Relaxed crystal structures

Bi3GaTe6 (P-3m1), relaxed in r2SCAN+rVV10:
{"group": "P-3m1", "cell": {"a": 4.265, "c": 20.194}, "sites": [["Bi", "1a", 0, 0, 0], ["Bi", "2c", 0, 0, 0.2163], ["Ga", "1b", 0, 0, 0.5], ["Te", "2d", "1/3", "2/3", 0.0957], ["Te", "2d", "1/3", "2/3", 0.4253], ["Te", "2d", "1/3", "2/3", 0.6962]]}

Bi3GaTe6 (P31m), relaxed in r2SCAN+rVV10:
{"group": "P31m", "cell": {"a": 7.56, "c": 13.92}, "sites": [["Te", "1a", 0, 0, 0.005], ["Te", "2b", "1/3", "2/3", 0.0148], ["Bi", "3c", 0.3199, 0, 0.137], ["Te", "3c", 0.6652, 0, 0.2797], ["Bi", "1a", 0, 0, 0.4292], ["Bi", "2b", "1/3", "2/3", 0.4345], ["Te", "3c", 0.3318, 0, 0.5552], ["Te", "3c", 0.6745, 0, 0.7732], ["Ga", "2b", "1/3", "2/3", 0.8138]]}

Bi3GaTe6 (P3m1), relaxed in r2SCAN+rVV10:
{"group": "P3m1", "cell": {"a": 4.346, "c": 21.035}, "sites": [["Te", "1c", "2/3", "1/3", 0], ["Ga", "1a", 0, 0, 0.0531], ["Te", "1a", 0, 0, 0.1745], ["Bi", "1b", "1/3", "2/3", 0.2674], ["Te", "1c", "2/3", "1/3", 0.3506], ["Te", "1a", 0, 0, 0.4923], ["Bi", "1b", "1/3", "2/3", 0.5744], ["Te", "1c", "2/3", "1/3", 0.6736], ["Bi", "1a", 0, 0, 0.7705], ["Te", "1b", "1/3", "2/3", 0.8532]]}

Bi3GaTe6 (P21/c), relaxed in r2SCAN+rVV10:
{"group": "P2_1/a", "cell": {"a": 7.504, "b": 13.151, "c": 28.087, "beta": 89.76}, "sites": [["Ga", "4e", 0.1792, 0.9833, 0.9637], ["Ga", "4e", 0.171, 0.6706, 0.9698], ["Te", "4e", 0.1682, -0.0015, 0.0591], ["Te", "4e", 0.1669, 0.6524, 0.0609], ["Te", "4e", 0.1553, 0.3232, 0.0729], ["Te", "4e", 0.497, -0.001, 0.1771], ["Te", "4e", 0.4984, 0.3365, 0.1781], ["Te", "4e", 0.4964, 0.6668, 0.1762], ["Bi", "4e", 0.8308, -0.002, 0.2389], ["Bi", "4e", 0.8325, 0.334, 0.239], ["Bi", "4e", 0.8289, 0.6673, 0.2378], ["Te", "4e", 0.1657, 0.0003, 0.3114], ["Te", "4e", 0.1666, 0.3334, 0.3119], ["Te", "4e", 0.163, 0.6674, 0.3121], ["Bi", "4e", 0.4994, -0.0001, 0.385], ["Bi", "4e", 0.4998, 0.3331, 0.385], ["Bi", "4e", 0.4975, 0.6669, 0.3849], ["Te", "4e", 0.8326, 0.0003, 0.4466], ["Te", "4e", 0.8333, 0.3333, 0.4466], ["Te", "4e", 0.8321, 0.6667, 0.4464]]}

Bi3GaTe6 (C2/m), relaxed in r2SCAN+rVV10:
{"group": "C2/m", "cell": {"a": 7.64, "b": 13.131, "c": 13.97, "beta": 91.03}, "sites": [["Ga", "4i", 0.1936, 0, 0.9344], ["Te", "4i", 0.1443, 0, 0.1208], ["Te", "8j", 0.1517, 0.3341, 0.1219], ["Bi", "4i", 0.4936, 0, 0.2672], ["Bi", "8j", 0.4698, 0.3273, 0.2725], ["Te", "4i", 0.822, 0, 0.392], ["Te", "8j", 0.8211, 0.3346, 0.3925]]}

Bi3GaTe6 (R-3m), relaxed in r2SCAN+rVV10:
{"group": "R-3m", "cell": {"a": 8.619, "c": 30.98}, "sites": [["Te", "3a", 0, 0, 0], ["Te", "9e", 0.5, 0, 0], ["Ga", "6c", 0, 0, 0.3973], ["Bi", "18h", 0.4981, 0.5019, 0.3988], ["Te", "6c", 0, 0, 0.2091], ["Te", "18h", 0.4862, 0.5138, 0.218]]}

Bi3GaTe6 (C2/m), relaxed in r2SCAN+rVV10:
{"group": "C2/m", "cell": {"a": 22.776, "b": 4.33, "c": 28.048, "beta": 90.33}, "sites": [["Ga", "4i", 0.055, 0, 0.9673], ["Ga", "4i", 0.7111, 0, 0.964], ["Te", "4i", 0.0546, 0, 0.0592], ["Te", "4i", 0.3927, 0, 0.0748], ["Te", "4i", 0.7233, 0, 0.0592], ["Te", "4i", 0.1673, 0, 0.1763], ["Te", "4i", 0.5022, 0, 0.1759], ["Te", "4i", 0.8317, 0, 0.1774], ["Bi", "4i", 0.2774, 0, 0.2389], ["Bi", "4i", 0.6121, 0, 0.2379], ["Bi", "4i", 0.9456, 0, 0.2375], ["Te", "4i", 0.0557, 0, 0.3109], ["Te", "4i", 0.3896, 0, 0.3109], ["Te", "4i", 0.722, 0, 0.3125], ["Bi", "4i", 0.1668, 0, 0.3853], ["Bi", "4i", 0.5002, 0, 0.3846], ["Bi", "4i", 0.8337, 0, 0.3844], ["Te", "4i", 0.2782, 0, 0.4463], ["Te", "4i", 0.6108, 0, 0.4468], ["Te", "4i", 0.9447, 0, 0.4462]]}

Bi3GaTe6 (C2/m), relaxed in r2SCAN+rVV10:
{"group": "C2/m", "cell": {"a": 7.534, "b": 13.089, "c": 28.033, "beta": 89.68}, "sites": [["Ga", "8j", 0.1914, 0.3455, 0.9636], ["Te", "4i", 0.1467, 0, 0.0735], ["Te", "8j", 0.1581, 0.3348, 0.0592], ["Te", "4i", 0.5051, 0, 0.1763], ["Te", "8j", 0.5021, 0.3309, 0.1763], ["Bi", "4i", 0.8334, 0, 0.2376], ["Bi", "8j", 0.8355, 0.3336, 0.2381], ["Te", "4i", 0.1682, 0, 0.3123], ["Te", "8j", 0.169, 0.3336, 0.3109], ["Bi", "4i", 0.4992, 0, 0.3846], ["Bi", "8j", 0.5012, 0.334, 0.3848], ["Te", "4i", 0.8336, 0, 0.4464], ["Te", "8j", 0.8334, 0.3335, 0.4465]]}

Bi3GaTe6 (Cm), relaxed in r2SCAN+rVV10:
{"group": "Cm", "cell": {"a": 7.576, "b": 13.053, "c": 55.553, "beta": 90.86}, "sites": [["Te", "2a", 0, 0, 0], ["Te", "4b", -0.0012, 0.3355, -0.003], ["Ga", "4b", 0.3293, 0.3271, 0.0111], ["Te", "2a", 0.2891, 0, 0.0507], ["Te", "4b", 0.3062, 0.3374, 0.0595], ["Ga", "4b", 0.6486, 0.3371, 0.0707], ["Te", "2a", 0.6276, 0, 0.1129], ["Te", "4b", 0.6364, 0.3386, 0.1191], ["Ga", "4b", -0.0193, 0.3384, 0.1307], ["Te", "2a", -0.0155, 0, 0.1758], ["Te", "4b", -0.0302, 0.3381, 0.1791], ["Ga", "4b", 0.3164, 0.3405, 0.1906], ["Te", "2a", 0.2882, 0, 0.2389], ["Te", "4b", 0.2907, 0.3331, 0.2393], ["Bi", "2a", 0.6101, 0, 0.2715], ["Bi", "4b", 0.6292, 0.3391, 0.2713], ["Te", "2a", -0.0386, 0, 0.3066], ["Te", "4b", -0.0397, 0.3332, 0.307], ["Bi", "2a", 0.2982, 0, 0.3447], ["Bi", "4b", 0.2975, 0.3328, 0.3457], ["Te", "2a", 0.6292, 0, 0.3761], ["Te", "4b", 0.633, 0.3337, 0.376], ["Te", "2a", -0.0298, 0, 0.4288], ["Te", "4b", -0.0296, 0.3333, 0.4288], ["Bi", "2a", 0.3067, 0, 0.4601], ["Bi", "4b", 0.3066, 0.3333, 0.4602], ["Te", "2a", 0.6429, 0, 0.4966], ["Te", "4b", 0.6429, 0.3334, 0.4966], ["Bi", "2a", -0.0203, 0, 0.5341], ["Bi", "4b", -0.0203, 0.3333, 0.5341], ["Te", "2a", 0.3158, 0, 0.5651], ["Te", "4b", 0.3157, 0.3333, 0.5651], ["Te", "2a", 0.6537, 0, 0.6183], ["Te", "4b", 0.6537, 0.3333, 0.6183], ["Bi", "2a", -0.0101, 0, 0.6496], ["Bi", "4b", -0.0101, 0.3333, 0.6496], ["Te", "2a", 0.3265, 0, 0.686], ["Te", "4b", 0.3265, 0.3333, 0.686], ["Bi", "2a", 0.6631, 0, 0.7236], ["Bi", "4b", 0.6631, 0.3333, 0.7236], ["Te", "2a", -0.0007, 0, 0.7545], ["Te", "4b", -0.0007, 0.3333, 0.7545], ["Te", "2a", 0.3371, 0, 0.8078], ["Te", "4b", 0.3371, 0.3333, 0.8078], ["Bi", "2a", 0.672, 0, 0.839], ["Bi", "4b", 0.6737, 0.3328, 0.8391], ["Te", "2a", 0.0106, 0, 0.8758], ["Te", "4b", 0.0095, 0.3333, 0.8754], ["Bi", "2a", 0.3446, 0, 0.9133], ["Bi", "4b", 0.3467, 0.3333, 0.9131], ["Te", "2a", 0.6863, 0, 0.9444], ["Te", "4b", 0.6808, 0.334, 0.9439]]}

Bi3InTe6 (P21/c), no spin, relaxed in r2SCAN+rVV10:
{"group": "P2_1/a", "cell": {"a": 7.611, "b": 13.214, "c": 28.268, "beta": 90.09}, "sites": [["In", "4e", 0.1747, 0.9897, 0.957], ["In", "4e", 0.1601, 0.6704, 0.9653], ["Te", "4e", 0.1886, -0.0195, 0.0595], ["Te", "4e", 0.1516, 0.6689, 0.0623], ["Te", "4e", 0.1625, 0.323, 0.0859], ["Te", "4e", 0.4954, -0.0019, 0.1822], ["Te", "4e", 0.4996, 0.3376, 0.1842], ["Te", "4e", 0.4938, 0.6665, 0.1809], ["Bi", "4e", 0.8295, -0.0026, 0.2433], ["Bi", "4e", 0.8334, 0.3344, 0.2436], ["Bi", "4e", 0.8269, 0.6677, 0.2417], ["Te", "4e", 0.1652, 0, 0.3146], ["Te", "4e", 0.1675, 0.3333, 0.3153], ["Te", "4e", 0.1609, 0.6676, 0.3152], ["Bi", "4e", 0.499, -0.0001, 0.3871], ["Bi", "4e", 0.5, 0.3332, 0.3873], ["Bi", "4e", 0.4963, 0.667, 0.3869], ["Te", "4e", 0.8325, 0.0002, 0.4477], ["Te", "4e", 0.8341, 0.3333, 0.4478], ["Te", "4e", 0.8311, 0.6667, 0.4474]]}

Bi3InTe6 (P3m1), no spin, relaxed in r2SCAN+rVV10:
{"group": "P3m1", "cell": {"a": 4.411, "c": 21.119}, "sites": [["Te", "1c", "2/3", "1/3", 0], ["In", "1a", 0, 0, 0.0612], ["Te", "1a", 0, 0, 0.1903], ["Bi", "1b", "1/3", "2/3", 0.281], ["Te", "1c", "2/3", "1/3", 0.3623], ["Te", "1a", 0, 0, 0.5006], ["Bi", "1b", "1/3", "2/3", 0.581], ["Te", "1c", "2/3", "1/3", 0.6786], ["Bi", "1a", 0, 0, 0.7736], ["Te", "1b", "1/3", "2/3", 0.8546]]}

Bi3GaTe6 (P21/c), relaxed in r2SCAN:
{"group": "P2_1/a", "cell": {"a": 7.55, "b": 13.25, "c": 29.008, "beta": 89.66}, "sites": [["Ga", "4e", 0.1799, 0.9818, 0.9652], ["Ga", "4e", 0.1722, 0.6704, 0.9713], ["Te", "4e", 0.1655, 1.0008, 0.0576], ["Te", "4e", 0.1686, 0.6493, 0.0594], ["Te", "4e", 0.1542, 0.3224, 0.0699], ["Te", "4e", 0.4982, 0.9993, 0.182], ["Te", "4e", 0.4988, 0.3352, 0.1826], ["Te", "4e", 0.4979, 0.6668, 0.1815], ["Bi", "4e", 0.8317, 0.9988, 0.2414], ["Bi", "4e", 0.8323, 0.3339, 0.2416], ["Bi", "4e", 0.8305, 0.6671, 0.2408], ["Te", "4e", 0.1658, 0.0002, 0.3122], ["Te", "4e", 0.1662, 0.3333, 0.3125], ["Te", "4e", 0.1643, 0.6671, 0.3127], ["Bi", "4e", 0.4994, 0, 0.3837], ["Bi", "4e", 0.4996, 0.3332, 0.3837], ["Bi", "4e", 0.4981, 0.667, 0.3837], ["Te", "4e", 0.8324, 0.0002, 0.443], ["Te", "4e", 0.8328, 0.3333, 0.443], ["Te", "4e", 0.8322, 0.6667, 0.4429]]}

Bi3GaTe6 (P21/m), relaxed in r2SCAN+rVV10:
{"group": "P2_1/m", "cell": {"a": 7.592, "b": 4.325, "c": 42.019, "beta": 90.49}, "sites": [["Bi", "2e", 0.0818, 0.25, 0.3253], ["Bi", "2e", 0.0923, 0.25, 0.1675], ["Bi", "2e", 0.4032, 0.25, 0.8241], ["Bi", "2e", 0.4165, 0.25, 0.6749], ["Bi", "2e", 0.7493, 0.25, 0.4232], ["Bi", "2e", 0.7502, 0.25, 0.5769], ["Ga", "2e", 0.067, 0.25, 0.9032], ["Ga", "2e", 0.3626, 0.25, 0.9778], ["Te", "2e", 0.0335, 0.25, 0.9633], ["Te", "2e", 0.0753, 0.25, 0.7875], ["Te", "2e", 0.0833, 0.25, 0.4643], ["Te", "2e", 0.0843, 0.25, 0.6258], ["Te", "2e", 0.4156, 0.25, 0.3741], ["Te", "2e", 0.4169, 0.25, 0.5356], ["Te", "2e", 0.4147, 0.25, 0.2126], ["Te", "2e", 0.443, 0.25, 0.0402], ["Te", "2e", 0.7491, 0.25, 0.8782], ["Te", "2e", 0.7517, 0.25, 0.7158], ["Te", "2e", 0.7486, 0.25, 0.2839], ["Te", "2e", 0.751, 0.25, 0.1193]]}
